Relaxed structures from a DFT study of these cases:
- a single W adatom on θ-TaN(0001), with a full layer of NH in the places of the next N
- a 2-atom W cluster on θ-TaN(0001), with a full layer of NH in the places of the next N
- a 3-atom W cluster on θ-TaN(0001), with a full layer of NH in the places of the next N
- a 4-atom W cluster on θ-TaN(0001), with a full layer of NH in the places of the next N
- a 5-atom W cluster on θ-TaN(0001), with a full layer of NH in the places of the next N
- a 6-atom W cluster on θ-TaN(0001), with a full layer of NH in the places of the next N

They can include metastable forms and reference structures, such as a clean host or a free molecule. Learned potentials proposed many of the starting structures, and made any amorphous part.

A slab (H12N48Ta48W3, net moment 5.8 μB), relaxed in r2SCAN+rVV10 with the first 36 atoms held:
111
Lattice="10.1499 0 0 -5.0749 8.79 0 0 0 29.4" pbc="T T F"
Ta 0 0 2
Ta 5.075 0 2
Ta 2.537 1.465 2
Ta 7.612 1.465 2
Ta 0 2.93 2
Ta 5.075 2.93 2
Ta -2.538 4.395 2
Ta 2.537 4.395 2
Ta 0 5.86 2
Ta 5.075 5.86 2
Ta -2.538 7.325 2
Ta 2.537 7.325 2
N 3.383 0 3.44
N 8.458 0 3.44
N 0.846 1.465 3.44
N 5.921 1.465 3.44
N -1.692 2.93 3.44
N 3.383 2.93 3.44
N 0.846 4.395 3.44
N 5.921 4.395 3.44
N -1.692 5.86 3.44
N 3.383 5.86 3.44
N -4.229 7.325 3.44
N 0.846 7.325 3.44
Ta 0 0 4.88
Ta 5.075 0 4.88
Ta 2.537 1.465 4.88
Ta 7.612 1.465 4.88
Ta 0 2.93 4.88
Ta 5.075 2.93 4.88
Ta -2.538 4.395 4.88
Ta 2.537 4.395 4.88
Ta 0 5.86 4.88
Ta 5.075 5.86 4.88
Ta -2.538 7.325 4.88
Ta 2.537 7.325 4.88
N 8.458 0 6.317
N 0.845 1.464 6.315
N 5.922 1.465 6.319
N 3.384 2.931 6.317
N 8.457 2.93 6.316
N 0.846 4.395 6.317
N 5.919 4.396 6.317
N -1.692 5.862 6.317
N 3.383 5.858 6.318
N -4.23 7.325 6.318
N 0.845 7.324 6.317
N -1.69 8.789 6.317
Ta 10.148 0.001 7.766
Ta 2.539 1.466 7.762
Ta 7.615 1.464 7.768
Ta 0 2.929 7.761
Ta 5.08 2.931 7.772
Ta -2.539 4.398 7.763
Ta 2.536 4.391 7.772
Ta -0.002 5.858 7.77
Ta 5.071 5.863 7.772
Ta -2.539 7.33 7.772
Ta 2.536 7.321 7.765
Ta 0.004 8.789 7.772
N 3.392 0.007 9.183
N 8.461 0.002 9.192
N 0.836 1.467 9.184
N 5.944 1.463 9.195
N -1.687 2.924 9.188
N 3.391 2.926 9.184
N 0.835 4.38 9.189
N 5.922 4.406 9.182
N -1.697 5.868 9.184
N 3.373 5.85 9.187
N 0.842 7.312 9.184
N 5.909 7.342 9.195
Ta 10.146 0 10.646
Ta 2.58 1.468 10.613
Ta -0.008 2.944 10.631
Ta 7.589 4.43 10.618
Ta -0.013 5.849 10.647
Ta 2.515 7.287 10.625
Ta 7.615 1.461 10.654
Ta 5.09 2.932 10.651
Ta 2.535 4.383 10.666
Ta 5.066 5.87 10.653
Ta -2.542 7.339 10.654
Ta 0.013 8.788 10.652
N 3.395 0.004 11.889
N 3.403 2.923 11.887
N 5.917 4.404 11.89
N -1.698 5.865 11.894
N 3.379 5.85 11.896
N 0.839 7.31 11.897
N 0.827 1.484 12.033
N 5.937 1.472 11.963
N -1.669 2.923 12.033
N 0.869 4.313 12.049
N -4.229 7.345 11.98
N 3.391 8.777 12.064
H 1.79 1.465 12.483
H -2.1 3.759 12.51
H 2.914 7.962 12.524
H 0.764 5.052 12.754
H 5.601 1.488 12.927
H 3.415 2.954 12.9
H 5.888 4.407 12.904
H 3.376 5.807 12.909
H -1.729 5.92 12.906
H 6.056 6.966 12.922
H 0.802 7.349 12.91
H -1.648 8.784 12.903
W -0.099 0.27 13.552
W 8.075 1.549 13.586
W 0.029 2.753 13.556

A slab (H12N48Ta48W3, net moment 2.5 μB), relaxed in RPBE with the first 36 atoms held:
111
Lattice="10.1499 0 0 -5.0749 8.79 0 0 0 29.4" pbc="T T F"
Ta 0 0 2
Ta 5.075 0 2
Ta 2.537 1.465 2
Ta 7.612 1.465 2
Ta 0 2.93 2
Ta 5.075 2.93 2
Ta -2.538 4.395 2
Ta 2.537 4.395 2
Ta 0 5.86 2
Ta 5.075 5.86 2
Ta -2.538 7.325 2
Ta 2.537 7.325 2
N 3.383 0 3.44
N 8.458 0 3.44
N 0.846 1.465 3.44
N 5.921 1.465 3.44
N -1.692 2.93 3.44
N 3.383 2.93 3.44
N 0.846 4.395 3.44
N 5.921 4.395 3.44
N -1.692 5.86 3.44
N 3.383 5.86 3.44
N -4.229 7.325 3.44
N 0.846 7.325 3.44
Ta 0 0 4.88
Ta 5.075 0 4.88
Ta 2.537 1.465 4.88
Ta 7.612 1.465 4.88
Ta 0 2.93 4.88
Ta 5.075 2.93 4.88
Ta -2.538 4.395 4.88
Ta 2.537 4.395 4.88
Ta 0 5.86 4.88
Ta 5.075 5.86 4.88
Ta -2.538 7.325 4.88
Ta 2.537 7.325 4.88
N 8.457 0 6.339
N 0.844 1.466 6.336
N 5.923 1.464 6.339
N -1.691 2.929 6.339
N 3.384 2.932 6.336
N 0.846 4.394 6.34
N 5.92 4.396 6.336
N -1.691 5.861 6.337
N 3.382 5.86 6.339
N -4.23 7.326 6.338
N 0.846 7.324 6.338
N -1.691 8.789 6.335
Ta 10.146 0.001 7.812
Ta 2.537 1.466 7.801
Ta 7.615 1.465 7.82
Ta -0.001 2.929 7.816
Ta 5.08 2.931 7.81
Ta -2.536 4.396 7.807
Ta 2.535 4.393 7.819
Ta 0 5.856 7.815
Ta 5.071 5.863 7.813
Ta -2.54 7.329 7.811
Ta 2.537 7.323 7.815
Ta 0.004 8.789 7.812
N 3.387 0.007 9.235
N 0.839 1.466 9.245
N 3.386 2.929 9.24
N 5.925 4.406 9.238
N -1.692 5.867 9.246
N 0.845 7.311 9.25
N 8.457 0.001 9.253
N 5.938 1.462 9.251
N -1.68 2.929 9.256
N 0.838 4.38 9.262
N 3.371 5.852 9.256
N 5.909 7.341 9.252
Ta 2.575 1.477 10.683
Ta -0.005 2.938 10.749
Ta 5.09 2.931 10.719
Ta 7.592 4.418 10.703
Ta -0.009 5.853 10.73
Ta 5.065 5.87 10.729
Ta -2.543 7.335 10.73
Ta 2.53 7.307 10.731
Ta 0.006 8.784 10.724
Ta 5.062 8.783 10.741
Ta 7.598 1.471 10.764
Ta 2.536 4.388 10.763
N 5.895 1.462 11.996
N 3.412 2.918 11.989
N 5.908 4.404 11.982
N -1.695 5.866 12
N 3.391 5.857 12.005
N -4.224 7.324 12.044
N 0.838 7.317 12.01
N -1.69 8.788 11.994
N 0.869 1.436 12.122
N 8.486 0.05 12.171
N 8.454 2.907 12.153
N 0.9 4.29 12.223
H 1.813 1.083 12.508
H -1.966 3.872 12.545
H 0.574 5.092 12.795
H 2.868 8.172 12.755
H 5.852 1.45 13.014
H 3.53 2.875 13.002
H 5.869 4.418 12.999
H 3.393 5.821 13.023
H -1.721 5.955 13.015
H 6.014 7.081 13.038
H 0.784 7.354 13.027
H -1.602 8.779 13.01
W -0.189 0.503 13.708
W 0.776 2.856 13.877
W 8.681 2.438 14.161

A slab (H12N48Ta48W3, net moment 4.5 μB), relaxed in r2SCAN+rVV10 with the first 36 atoms held:
111
Lattice="10.1499 0 0 -5.0749 8.79 0 0 0 29.4" pbc="T T F"
Ta 0 0 2
Ta 5.075 0 2
Ta 2.537 1.465 2
Ta 7.612 1.465 2
Ta 0 2.93 2
Ta 5.075 2.93 2
Ta -2.538 4.395 2
Ta 2.537 4.395 2
Ta 0 5.86 2
Ta 5.075 5.86 2
Ta -2.538 7.325 2
Ta 2.537 7.325 2
N 3.383 0 3.44
N 8.458 0 3.44
N 0.846 1.465 3.44
N 5.921 1.465 3.44
N -1.692 2.93 3.44
N 3.383 2.93 3.44
N 0.846 4.395 3.44
N 5.921 4.395 3.44
N -1.692 5.86 3.44
N 3.383 5.86 3.44
N -4.229 7.325 3.44
N 0.846 7.325 3.44
Ta 0 0 4.88
Ta 5.075 0 4.88
Ta 2.537 1.465 4.88
Ta 7.612 1.465 4.88
Ta 0 2.93 4.88
Ta 5.075 2.93 4.88
Ta -2.538 4.395 4.88
Ta 2.537 4.395 4.88
Ta 0 5.86 4.88
Ta 5.075 5.86 4.88
Ta -2.538 7.325 4.88
Ta 2.537 7.325 4.88
N 3.382 0.004 6.319
N 0.85 1.465 6.317
N 5.917 1.465 6.318
N -1.691 2.93 6.311
N 3.383 2.93 6.324
N 0.85 4.395 6.317
N 5.917 4.395 6.318
N -1.693 5.862 6.312
N 3.382 5.856 6.319
N 0.845 7.326 6.316
N 5.92 7.324 6.316
N 3.382 8.788 6.312
Ta 0.001 -0.001 7.762
Ta 5.071 0.001 7.772
Ta 2.542 1.468 7.784
Ta 7.611 1.464 7.756
Ta 0.005 2.93 7.763
Ta 5.069 2.93 7.777
Ta -2.539 4.396 7.756
Ta 2.542 4.392 7.784
Ta 0.001 5.861 7.762
Ta 5.071 5.859 7.772
Ta -2.539 7.328 7.766
Ta 2.536 7.322 7.766
N 3.379 0.007 9.195
N 8.451 0.001 9.167
N 0.855 1.462 9.181
N 5.915 1.46 9.178
N -1.684 2.93 9.165
N 3.389 2.93 9.223
N 0.855 4.398 9.181
N 5.915 4.4 9.178
N -1.699 5.859 9.167
N 3.379 5.853 9.195
N 0.841 7.34 9.184
N 5.916 7.31 9.184
Ta 7.64 1.461 10.61
Ta -0.016 2.93 10.629
Ta -2.51 4.399 10.61
Ta -0.014 5.871 10.622
Ta -2.55 7.328 10.634
Ta 2.526 7.322 10.634
Ta 5.061 8.779 10.622
Ta 2.488 1.468 10.69
Ta 5.203 2.93 10.66
Ta 2.488 4.392 10.69
Ta 5.08 5.889 10.662
Ta 0.006 8.761 10.662
N 0.767 1.43 11.871
N -1.689 2.93 11.864
N 0.767 4.43 11.871
N -1.694 5.867 11.874
N -4.226 7.346 11.883
N 0.849 7.304 11.883
N 3.381 8.783 11.874
N 5.977 1.418 12.015
N 5.977 4.442 12.015
N 3.366 5.866 12.055
N -1.709 8.784 12.055
N 2.798 2.93 12.364
H 6.743 1.361 12.694
H 6.743 4.5 12.694
H 3.068 6.519 12.783
H -2.007 8.131 12.783
H 8.521 0.024 12.885
H 0.743 1.353 12.88
H -1.626 2.93 12.875
H 0.743 4.507 12.88
H -1.629 5.836 12.885
H 0.813 7.319 12.896
H 5.888 7.331 12.896
W 4.265 1.637 13.011
H 1.978 2.93 12.971
W 4.265 4.223 13.011
W 4.664 2.93 14.971

A slab (H12N48Ta48W3, net moment 0.8 μB), relaxed in RPBE with the first 36 atoms held:
111
Lattice="10.1499 0 0 -5.0749 8.79 0 0 0 29.4" pbc="T T F"
Ta 0 0 2
Ta 5.075 0 2
Ta 2.537 1.465 2
Ta 7.612 1.465 2
Ta 0 2.93 2
Ta 5.075 2.93 2
Ta -2.538 4.395 2
Ta 2.537 4.395 2
Ta 0 5.86 2
Ta 5.075 5.86 2
Ta -2.538 7.325 2
Ta 2.537 7.325 2
N 3.383 0 3.44
N 8.458 0 3.44
N 0.846 1.465 3.44
N 5.921 1.465 3.44
N -1.692 2.93 3.44
N 3.383 2.93 3.44
N 0.846 4.395 3.44
N 5.921 4.395 3.44
N -1.692 5.86 3.44
N 3.383 5.86 3.44
N -4.229 7.325 3.44
N 0.846 7.325 3.44
Ta 0 0 4.88
Ta 5.075 0 4.88
Ta 2.537 1.465 4.88
Ta 7.612 1.465 4.88
Ta 0 2.93 4.88
Ta 5.075 2.93 4.88
Ta -2.538 4.395 4.88
Ta 2.537 4.395 4.88
Ta 0 5.86 4.88
Ta 5.075 5.86 4.88
Ta -2.538 7.325 4.88
Ta 2.537 7.325 4.88
N 3.382 0.004 6.342
N 0.85 1.465 6.339
N 5.917 1.466 6.341
N -1.691 2.93 6.333
N 3.383 2.93 6.345
N 0.85 4.395 6.339
N 5.917 4.395 6.341
N -1.693 5.862 6.334
N 3.382 5.856 6.342
N 0.845 7.326 6.338
N 5.92 7.324 6.338
N 3.382 8.788 6.334
Ta 0.001 -0.001 7.805
Ta 5.071 0.002 7.816
Ta 2.542 1.468 7.829
Ta 7.611 1.464 7.8
Ta 0.005 2.93 7.806
Ta 5.068 2.93 7.82
Ta 2.542 4.392 7.829
Ta 7.611 4.396 7.8
Ta 0.001 5.861 7.805
Ta 5.071 5.858 7.816
Ta -2.539 7.328 7.81
Ta 2.536 7.322 7.81
N 8.45 0.001 9.231
N 0.857 1.462 9.249
N 5.913 1.463 9.245
N -1.684 2.93 9.23
N 0.857 4.398 9.249
N 5.913 4.397 9.245
N -1.7 5.859 9.231
N 3.378 0.008 9.262
N 3.389 2.93 9.284
N 3.378 5.852 9.262
N 0.841 7.342 9.25
N 5.916 7.308 9.25
Ta 7.638 1.461 10.694
Ta -0.014 2.93 10.711
Ta -2.511 4.399 10.694
Ta -0.014 5.872 10.705
Ta -2.551 7.328 10.721
Ta 2.524 7.322 10.721
Ta 5.061 8.778 10.705
Ta 2.496 1.473 10.79
Ta 5.193 2.93 10.751
Ta 2.496 4.387 10.79
Ta 5.077 5.883 10.755
Ta 0.002 8.767 10.755
N 0.763 1.427 11.978
N -1.687 2.93 11.966
N 0.763 4.433 11.978
N -1.692 5.866 11.98
N -4.228 7.346 11.992
N 0.847 7.304 11.992
N 3.383 8.784 11.98
N 5.976 1.42 12.14
N 5.976 4.44 12.14
N 3.368 5.869 12.181
N -1.707 8.781 12.182
N 2.784 2.93 12.516
H 6.759 1.354 12.808
H 6.759 4.506 12.807
H 3.07 6.537 12.904
H -2.005 8.113 12.904
H 8.526 0.027 12.997
H 0.729 1.349 12.992
H -1.624 2.93 12.982
H 0.729 4.511 12.992
H -1.624 5.833 12.997
H 0.817 7.307 13.009
H 5.892 7.343 13.009
H 1.953 2.93 13.12
W 4.266 1.635 13.162
W 4.266 4.225 13.162
W 4.674 2.93 15.162

A slab (H12N48Ta48W4, net moment 1.1 μB), relaxed in PBEsol with the first 36 atoms held:
112
Lattice="10.1499 0 0 -5.0749 8.79 0 0 0 29.4" pbc="T T F"
Ta 0 0 2
Ta 5.075 0 2
Ta 2.537 1.465 2
Ta 7.612 1.465 2
Ta 0 2.93 2
Ta 5.075 2.93 2
Ta -2.538 4.395 2
Ta 2.537 4.395 2
Ta 0 5.86 2
Ta 5.075 5.86 2
Ta -2.538 7.325 2
Ta 2.537 7.325 2
N 3.383 0 3.44
N 8.458 0 3.44
N 0.846 1.465 3.44
N 5.921 1.465 3.44
N -1.692 2.93 3.44
N 3.383 2.93 3.44
N 0.846 4.395 3.44
N 5.921 4.395 3.44
N -1.692 5.86 3.44
N 3.383 5.86 3.44
N -4.229 7.325 3.44
N 0.846 7.325 3.44
Ta 0 0 4.88
Ta 5.075 0 4.88
Ta 2.537 1.465 4.88
Ta 7.612 1.465 4.88
Ta 0 2.93 4.88
Ta 5.075 2.93 4.88
Ta -2.538 4.395 4.88
Ta 2.537 4.395 4.88
Ta 0 5.86 4.88
Ta 5.075 5.86 4.88
Ta -2.538 7.325 4.88
Ta 2.537 7.325 4.88
N 3.381 0.002 6.316
N 8.461 0.001 6.313
N 0.846 1.463 6.319
N 5.921 1.464 6.31
N -1.688 2.929 6.311
N 3.381 2.927 6.313
N 0.844 4.391 6.312
N 5.921 4.395 6.307
N -1.692 5.863 6.31
N 3.383 5.859 6.307
N -4.229 7.328 6.316
N 0.844 7.326 6.308
Ta 5.077 2.929 7.749
Ta -2.535 4.395 7.747
Ta -0.001 5.859 7.75
Ta 5.075 5.863 7.749
Ta 2.535 7.326 7.743
Ta -0.001 0.003 7.77
Ta 5.074 0.003 7.755
Ta 2.533 1.464 7.772
Ta 7.615 1.467 7.751
Ta 0.003 2.922 7.772
Ta 2.533 4.391 7.752
Ta -2.537 7.332 7.761
N 3.384 0.015 9.181
N 8.454 0.011 9.163
N 0.839 1.442 9.215
N 5.938 1.46 9.167
N -1.685 2.929 9.17
N 3.382 2.922 9.167
N 0.841 4.384 9.17
N 5.922 4.404 9.151
N 3.38 5.849 9.153
N -1.701 5.87 9.162
N -4.231 7.331 9.182
N 0.846 7.333 9.152
Ta 5.093 0.012 10.614
Ta 7.618 1.485 10.624
Ta 5.089 2.936 10.595
Ta -2.543 4.409 10.592
Ta 2.542 4.398 10.616
Ta 5.06 5.84 10.598
Ta 0.002 5.87 10.598
Ta -2.515 7.304 10.633
Ta 2.526 7.293 10.578
Ta 2.566 1.498 10.662
Ta 0.016 2.944 10.675
Ta 5.028 8.706 10.665
N 5.926 4.389 11.846
N 0.845 4.476 11.848
N 5.926 1.504 11.902
N 3.443 2.965 11.863
N -1.667 5.842 11.858
N 3.383 5.862 11.851
N 0.849 7.334 11.866
N -1.663 2.92 11.954
N -4.153 7.205 12.013
N -1.658 8.781 12.005
N 3.259 8.761 12.033
N 0.963 2.015 12.441
H 2.38 8.196 12.362
H -1.84 3.782 12.543
H 5.868 6.404 12.665
H 1.639 2.737 12.817
H -1.024 8.748 12.82
W 1.527 0.155 12.864
H 5.698 1.528 12.916
H 3.587 2.956 12.875
H 5.921 4.285 12.865
H 0.781 4.5 12.872
H 3.302 5.774 12.87
H -1.675 5.901 12.879
H 0.787 7.209 12.881
W 8.021 1.626 13.5
W 4.273 8.486 13.869
W 0.165 1.708 14.425

A slab (H12N48Ta48W4), relaxed in PBEsol with the first 36 atoms held:
112
Lattice="10.1499 0 0 -5.0749 8.79 0 0 0 29.4" pbc="T T F"
Ta 0 0 2
Ta 5.075 0 2
Ta 2.537 1.465 2
Ta 7.612 1.465 2
Ta 0 2.93 2
Ta 5.075 2.93 2
Ta -2.538 4.395 2
Ta 2.537 4.395 2
Ta 0 5.86 2
Ta 5.075 5.86 2
Ta -2.538 7.325 2
Ta 2.537 7.325 2
N 3.383 0 3.44
N 8.458 0 3.44
N 0.846 1.465 3.44
N 5.921 1.465 3.44
N -1.692 2.93 3.44
N 3.383 2.93 3.44
N 0.846 4.395 3.44
N 5.921 4.395 3.44
N -1.692 5.86 3.44
N 3.383 5.86 3.44
N -4.229 7.325 3.44
N 0.846 7.325 3.44
Ta 0 0 4.88
Ta 5.075 0 4.88
Ta 2.537 1.465 4.88
Ta 7.612 1.465 4.88
Ta 0 2.93 4.88
Ta 5.075 2.93 4.88
Ta -2.538 4.395 4.88
Ta 2.537 4.395 4.88
Ta 0 5.86 4.88
Ta 5.075 5.86 4.88
Ta -2.538 7.325 4.88
Ta 2.537 7.325 4.88
N 3.381 0 6.316
N 8.458 0 6.32
N 0.846 1.465 6.32
N 5.923 1.464 6.313
N -1.691 2.929 6.316
N 3.381 2.928 6.313
N 0.845 4.392 6.314
N 5.92 4.398 6.314
N -1.694 5.862 6.314
N 3.384 5.862 6.316
N -4.229 7.325 6.32
N 0.848 7.326 6.314
Ta 5.075 2.93 7.747
Ta 0 5.86 7.747
Ta 0 0 7.759
Ta 5.074 0 7.752
Ta 2.535 1.463 7.76
Ta 7.615 1.464 7.76
Ta -0.001 2.927 7.76
Ta -2.537 4.394 7.752
Ta 2.538 4.396 7.753
Ta 5.074 5.863 7.76
Ta -2.54 7.327 7.76
Ta 2.54 7.326 7.76
N 3.387 0 9.177
N 8.457 0 9.171
N 0.846 1.466 9.171
N 5.93 1.459 9.165
N -1.694 2.933 9.177
N 3.373 2.924 9.165
N 0.846 4.384 9.165
N 5.92 4.406 9.165
N -1.702 5.866 9.165
N 3.381 5.857 9.178
N -4.229 7.324 9.171
N 0.856 7.331 9.165
Ta 0 0 10.617
Ta 5.077 0 10.609
Ta 2.558 1.48 10.638
Ta 7.589 1.475 10.638
Ta 5.075 2.93 10.588
Ta 0.003 2.955 10.638
Ta -2.539 4.397 10.609
Ta 2.536 4.393 10.609
Ta 5.078 5.835 10.638
Ta 0 5.86 10.588
Ta -2.517 7.31 10.638
Ta 2.514 7.315 10.638
N 5.886 1.487 11.849
N 3.419 2.949 11.849
N 0.844 4.436 11.849
N 5.919 4.354 11.849
N -1.656 5.84 11.849
N 0.811 7.304 11.849
N 3.411 0 12.013
N -1.706 2.955 12.013
N 3.369 5.835 12.012
N 8.046 0 12.244
N 1.052 1.822 12.244
N -4.023 6.968 12.244
H 4.148 0 12.74
H -2.074 3.592 12.74
H 3.001 5.198 12.74
H 7.244 0 12.933
H 5.881 1.583 12.866
H 1.453 2.517 12.933
H 3.505 2.905 12.866
H 5.837 4.302 12.866
H 0.763 4.488 12.866
H -1.57 5.885 12.866
H -3.622 6.273 12.933
H 0.807 7.207 12.866
W 1.566 0 12.994
W -0.784 1.357 12.994
W 4.292 7.433 12.994
W 0 0 14.861

A slab (H12N48Ta48W4), relaxed in PBEsol with the first 36 atoms held:
112
Lattice="10.1499 0 0 -5.0749 8.79 0 0 0 29.4" pbc="T T F"
Ta 0 0 2
Ta 5.075 0 2
Ta 2.537 1.465 2
Ta 7.612 1.465 2
Ta 0 2.93 2
Ta 5.075 2.93 2
Ta -2.538 4.395 2
Ta 2.537 4.395 2
Ta 0 5.86 2
Ta 5.075 5.86 2
Ta -2.538 7.325 2
Ta 2.537 7.325 2
N 3.383 0 3.44
N 8.458 0 3.44
N 0.846 1.465 3.44
N 5.921 1.465 3.44
N -1.692 2.93 3.44
N 3.383 2.93 3.44
N 0.846 4.395 3.44
N 5.921 4.395 3.44
N -1.692 5.86 3.44
N 3.383 5.86 3.44
N -4.229 7.325 3.44
N 0.846 7.325 3.44
Ta 0 0 4.88
Ta 5.075 0 4.88
Ta 2.537 1.465 4.88
Ta 7.612 1.465 4.88
Ta 0 2.93 4.88
Ta 5.075 2.93 4.88
Ta -2.538 4.395 4.88
Ta 2.537 4.395 4.88
Ta 0 5.86 4.88
Ta 5.075 5.86 4.88
Ta -2.538 7.325 4.88
Ta 2.537 7.325 4.88
N 3.382 -0.001 6.314
N 8.458 0.001 6.313
N 0.846 1.465 6.314
N 5.92 1.466 6.311
N -1.69 2.931 6.314
N 3.383 2.93 6.313
N 0.846 4.395 6.314
N 5.921 4.395 6.313
N -1.692 5.858 6.314
N 3.382 5.861 6.314
N 0.845 7.325 6.313
N 5.92 7.324 6.313
Ta 5.075 2.93 7.743
Ta 5.072 0 7.754
Ta 2.54 1.463 7.756
Ta 7.615 1.467 7.755
Ta 0.002 2.929 7.76
Ta 2.539 4.397 7.757
Ta 7.613 4.391 7.757
Ta -0.001 5.86 7.758
Ta 5.072 5.859 7.754
Ta -2.538 7.323 7.759
Ta 2.536 7.326 7.758
Ta -5.075 8.789 7.758
N 5.928 4.404 9.149
N 3.383 0 9.167
N 8.451 0.007 9.173
N 0.859 1.464 9.177
N 5.929 1.451 9.152
N -1.687 2.929 9.169
N 3.372 2.929 9.155
N 0.858 4.393 9.179
N -1.698 5.851 9.175
N 3.38 5.86 9.166
N 0.841 7.337 9.175
N 5.918 7.314 9.174
Ta 0.001 0 10.627
Ta 7.627 1.448 10.628
Ta 2.515 1.459 10.631
Ta 0.004 2.928 10.618
Ta 5.085 2.929 10.563
Ta -2.519 4.402 10.637
Ta 2.511 4.399 10.632
Ta -0.002 5.858 10.628
Ta 5.08 5.884 10.627
Ta -2.534 7.323 10.612
Ta 2.535 7.332 10.615
Ta 0.012 8.77 10.627
N 5.94 1.401 11.924
N 0.824 1.465 11.864
N 0.822 4.39 11.867
N 5.943 4.481 11.915
N -1.686 5.874 11.862
N -4.215 7.343 11.863
N 0.856 7.308 11.861
N 3.391 8.78 11.86
N 3.386 0.021 11.987
N 3.325 2.919 11.963
N 8.417 2.934 11.984
N 3.377 5.858 11.997
H -1.04 2.931 12.75
H 2.983 6.485 12.722
H -2.091 8.21 12.725
H 8.431 0.061 12.879
H 0.894 1.462 12.884
H 0.893 4.401 12.886
H -1.713 5.816 12.882
H 0.81 7.347 12.88
H 5.891 7.297 12.882
W 4.295 4.258 13.043
W 4.298 1.633 13.131
W 6.513 2.937 13.14
H 6.502 4.163 14.693
H 6.843 2.073 14.761
H 3.869 1.368 14.915
W 5.054 2.984 15.061

A slab (H12N48Ta48W4, net moment 5.1 μB), relaxed in r2SCAN+rVV10 with the first 36 atoms held:
112
Lattice="10.1499 0 0 -5.0749 8.79 0 0 0 29.4" pbc="T T F"
Ta 0 0 2
Ta 5.075 0 2
Ta 2.537 1.465 2
Ta 7.612 1.465 2
Ta 0 2.93 2
Ta 5.075 2.93 2
Ta -2.538 4.395 2
Ta 2.537 4.395 2
Ta 0 5.86 2
Ta 5.075 5.86 2
Ta -2.538 7.325 2
Ta 2.537 7.325 2
N 3.383 0 3.44
N 8.458 0 3.44
N 0.846 1.465 3.44
N 5.921 1.465 3.44
N -1.692 2.93 3.44
N 3.383 2.93 3.44
N 0.846 4.395 3.44
N 5.921 4.395 3.44
N -1.692 5.86 3.44
N 3.383 5.86 3.44
N -4.229 7.325 3.44
N 0.846 7.325 3.44
Ta 0 0 4.88
Ta 5.075 0 4.88
Ta 2.537 1.465 4.88
Ta 7.612 1.465 4.88
Ta 0 2.93 4.88
Ta 5.075 2.93 4.88
Ta -2.538 4.395 4.88
Ta 2.537 4.395 4.88
Ta 0 5.86 4.88
Ta 5.075 5.86 4.88
Ta -2.538 7.325 4.88
Ta 2.537 7.325 4.88
N 3.38 0.002 6.321
N 8.461 0.002 6.319
N 0.846 1.463 6.326
N 5.921 1.465 6.316
N -1.688 2.929 6.317
N 3.381 2.927 6.319
N 0.844 4.391 6.318
N 5.921 4.395 6.313
N -1.692 5.863 6.316
N 3.383 5.859 6.313
N -4.229 7.329 6.322
N 0.844 7.326 6.313
Ta -0.001 0.003 7.783
Ta 5.074 0.003 7.765
Ta 2.532 1.464 7.783
Ta 7.615 1.466 7.764
Ta 0.003 2.922 7.785
Ta 5.077 2.929 7.76
Ta -2.535 4.394 7.759
Ta 2.533 4.391 7.764
Ta -0.001 5.858 7.761
Ta 5.075 5.863 7.76
Ta -2.537 7.332 7.772
Ta 2.535 7.327 7.755
N 3.381 0.015 9.199
N 8.454 0.011 9.184
N 0.841 1.443 9.236
N 5.939 1.46 9.184
N -1.685 2.927 9.191
N 3.381 2.923 9.183
N 0.841 4.382 9.188
N 5.924 4.403 9.168
N -1.702 5.868 9.177
N 3.379 5.851 9.171
N -4.23 7.335 9.202
N 0.846 7.332 9.168
Ta 5.088 0.011 10.635
Ta 7.616 1.485 10.65
Ta 5.09 2.936 10.617
Ta -2.541 4.408 10.615
Ta 2.544 4.402 10.638
Ta 5.062 5.841 10.621
Ta 0.002 5.87 10.619
Ta 2.524 7.293 10.601
Ta 2.569 1.504 10.684
Ta 0.017 2.946 10.709
Ta -2.515 7.3 10.656
Ta 5.029 8.711 10.693
N 5.92 1.497 11.927
N 3.447 2.968 11.888
N 5.925 4.387 11.868
N 0.848 4.482 11.873
N -1.666 5.843 11.884
N 3.385 5.863 11.879
N 0.843 7.333 11.886
N -1.665 2.919 11.999
N -1.667 8.782 12.044
N -4.152 7.192 12.058
N 3.256 8.762 12.084
H 2.398 8.212 12.401
N 0.966 2.026 12.519
H -1.851 3.77 12.569
H 5.911 6.423 12.731
W 1.518 0.149 12.914
H 5.669 1.534 12.921
H 1.651 2.724 12.87
H 3.602 2.971 12.89
H 5.909 4.303 12.879
H 0.793 4.529 12.886
H 3.309 5.758 12.887
H -1.666 5.897 12.896
H 0.779 7.206 12.892
H -1.043 8.747 12.852
W 8.036 1.634 13.562
W 4.294 8.449 13.905
W 0.17 1.688 14.492
